Relaxed structures: F-43m VFeSb(110) on P21/c TaON(111)

2 cells of VFeSb(110) on 1 of TaON(111), with [1-12] along [1-10]; the film is strained by +4.7% and −4.8% in the plane and +0.6% along its normal. The learned potential PET-MAD placed the film on the substrate, for up to three pairs of terminations. DFT then relaxed up to 6 Å on each side of the interface, with the rest of the substrate held and the rest of the film rigid, and the same atoms of each slab alone.

The interface (22 Fe, 28 N, 28 O, 22 Sb, 28 Ta and 22 V atoms), relaxed in r2SCAN+rVV10:
150
Lattice="7.0629 0 0 -2.9811 6.5724 0 0 0 56" pbc="T T F"
O 5.91 1.252 7.571
N 3.018 1.913 7.772
O -1.968 6.114 7.899
N 1.325 5.186 7.993
Ta 2.74 0.034 8.486
Ta 3.065 6.147 8.521
Ta 4.819 2.42 8.749
Ta 1.749 3.251 8.723
O -0.311 3.184 9.137
N 3.544 4.091 9.064
N 4.56 0.675 9.61
O 1.756 1.409 9.796
O -0.534 5.623 10.232
N 3.713 6.269 10.453
O 1.592 3.898 10.674
N 4.868 2.898 10.845
Ta -0.428 3.874 11.213
Ta 3.491 4.359 11.193
Ta 1.394 0.411 11.5
Ta 5.268 0.871 11.503
N -0.013 1.858 11.847
O 3.285 0.847 12.029
N -1.863 5.051 12.254
O 2.423 5.738 12.512
O 3.019 3.359 12.942
N 0.247 4.057 13.182
O 5.137 1.705 13.448
N 1.363 0.686 13.603
Ta -0.031 2.146 13.948
Ta 3.158 1.655 13.997
Ta 1.988 4.742 14.241
Ta -1.202 5.234 14.193
N 0.593 6.202 14.587
O 3.882 5.183 14.742
N 1.71 2.832 15.008
O -1.063 3.529 15.248
O -0.46 1.133 15.683
N 3.831 1.831 15.923
O -1.323 6.051 16.189
N 1.966 5.033 16.344
Ta 3.761 6.001 16.738
Ta 0.572 6.493 16.69
Ta 2.382 3.008 16.934
Ta 5.572 2.516 16.982
N 4.178 3.976 17.328
O 0.404 2.958 17.483
N 5.294 0.606 17.749
O 2.521 1.304 17.989
O 0.144 5.479 18.424
N -2.629 6.177 18.664
O 2.261 3.826 18.93
N 5.55 2.807 19.085
Ta 4.156 4.267 19.431
Ta 0.282 3.775 19.479
Ta 2.093 0.29 19.724
Ta 5.966 0.782 19.675
N 0.699 1.75 20.069
O 3.988 0.732 20.224
N -1.166 4.952 20.49
O 3.124 5.65 20.73
O 3.729 3.258 21.152
N 0.947 3.956 21.405
O 5.845 1.588 21.668
N 2.073 0.57 21.835
Ta 3.863 1.562 22.2
Ta 0.677 2.032 22.173
Ta -0.497 5.113 22.429
Ta 2.693 4.644 22.461
N 1.293 6.107 22.806
O 4.591 5.034 22.984
N 2.414 2.742 23.193
O -0.357 3.397 23.462
O 0.309 1.032 23.921
N 4.565 1.763 24.126
O -0.589 5.784 24.495
N 2.659 4.944 24.578
Ta 1.271 6.459 24.866
Ta -2.631 5.869 25.001
Ta 3.061 2.919 25.128
Ta -0.737 2.412 25.217
O 1.137 2.985 25.736
N 4.802 3.826 25.773
N 6.052 0.535 25.927
O 2.994 1.088 25.985
Fe 4.024 6.483 27.534
V 2.182 0.945 27.645
Fe 1.94 3.145 27.615
V 4.234 4.2 27.568
Sb 1.579 5.648 27.789
Sb -0.437 2.435 28.027
Sb -1.934 5.838 29.731
Fe 3.421 0.065 29.826
Sb 3.096 2.566 29.767
V 5.559 0.824 29.872
Fe 5.428 3.378 29.922
V 0.584 4.168 29.882
Fe 6.92 0.03 31.822
V 2.087 0.883 31.831
Fe 1.894 3.318 31.841
V 4.147 4.17 31.838
Sb -0.443 2.5 31.9
Sb 1.591 5.793 31.901
Fe 3.383 0.053 33.92
V 5.604 0.878 33.92
Sb 3.076 2.525 33.92
Fe 5.424 3.339 33.92
V 0.582 4.165 33.92
Sb -1.946 5.811 33.92
Fe 6.915 0.053 35.961
V 2.073 0.878 35.961
Sb -0.455 2.525 35.96
Fe 1.893 3.339 35.961
V 4.114 4.165 35.961
Sb 1.585 5.811 35.96
Fe 3.383 0.053 38.002
V 5.604 0.878 38.002
Sb 3.076 2.525 38.001
Fe 5.424 3.339 38.002
V 0.582 4.165 38.002
Sb -1.946 5.811 38.001
Fe 6.915 0.053 40.042
V 2.073 0.878 40.042
Sb -0.455 2.525 40.042
Fe 1.893 3.339 40.042
V 4.114 4.165 40.042
Sb 1.585 5.811 40.042
Fe 3.383 0.053 42.083
V 5.604 0.878 42.083
Sb 3.076 2.525 42.083
Fe 5.424 3.339 42.083
V 0.582 4.165 42.083
Sb -1.946 5.811 42.083
Fe 6.884 0.07 44.073
V 2.029 0.905 44.098
Fe 1.862 3.357 44.073
V 4.07 4.191 44.098
Sb -0.502 2.555 44.19
Sb 1.539 5.841 44.19
Sb 3.04 2.542 46.115
Sb -1.982 5.828 46.115
Fe 3.317 0.085 46.241
Fe 5.358 3.372 46.241
V 5.574 0.907 46.313
V 0.552 4.193 46.313
Fe 6.818 0.107 48.036
Fe 1.796 3.393 48.036
V 1.908 0.984 48.097
V 3.949 4.271 48.097
Sb -0.627 2.631 48.463
Sb 1.414 5.917 48.463

The strained slab of F-43m VFeSb(110) alone (22 Fe, 22 Sb and 22 V atoms), relaxed in r2SCAN+rVV10:
66
Lattice="7.0629 0 0 -2.9811 6.5724 0 0 0 34.56" pbc="T T F"
Sb -0.666 2.65 6.82
Sb 1.374 5.936 6.821
Fe 6.805 0.111 7.236
V 1.939 0.944 7.203
Fe 1.783 3.397 7.236
V 3.982 4.229 7.204
Fe 3.274 0.109 9.017
V 5.574 0.905 8.976
Fe 5.315 3.396 9.017
V 0.552 4.191 8.976
Sb 3.016 2.554 9.182
Sb -2.006 5.841 9.182
Sb -0.539 2.579 11.096
Sb 1.502 5.865 11.096
Fe 6.85 0.089 11.188
V 1.997 0.924 11.185
Fe 1.828 3.375 11.188
V 4.037 4.21 11.185
Fe 3.335 0.082 13.199
V 5.556 0.907 13.199
Sb 3.028 2.554 13.198
Fe 5.376 3.368 13.199
V 0.534 4.194 13.199
Sb -1.994 5.84 13.198
Fe 6.867 0.082 15.24
V 2.025 0.907 15.24
Sb -0.503 2.554 15.239
Fe 1.845 3.368 15.24
V 4.066 4.194 15.24
Sb 1.538 5.84 15.239
Fe 3.335 0.082 17.281
V 5.556 0.907 17.281
Sb 3.028 2.554 17.28
Fe 5.376 3.368 17.281
V 0.534 4.194 17.281
Sb -1.994 5.84 17.28
Fe 6.867 0.082 19.321
V 2.025 0.907 19.321
Sb -0.503 2.554 19.321
Fe 1.845 3.368 19.321
V 4.066 4.194 19.321
Sb 1.538 5.84 19.321
Fe 3.335 0.082 21.362
V 5.556 0.907 21.362
Sb 3.028 2.554 21.361
Fe 5.376 3.368 21.362
V 0.534 4.194 21.362
Sb -1.994 5.84 21.361
Fe 6.837 0.099 23.352
V 1.981 0.934 23.377
Fe 1.815 3.386 23.352
V 4.022 4.22 23.377
Sb -0.55 2.584 23.469
Sb 1.491 5.87 23.469
Sb 2.992 2.571 25.394
Sb -2.03 5.857 25.394
Fe 3.269 0.114 25.52
Fe 5.31 3.401 25.52
V 5.526 0.936 25.592
V 0.504 4.222 25.592
Fe 6.77 0.136 27.315
Fe 1.748 3.422 27.315
V 1.86 1.014 27.376
V 3.901 4.3 27.376
Sb -0.675 2.66 27.742
Sb 1.366 5.946 27.742
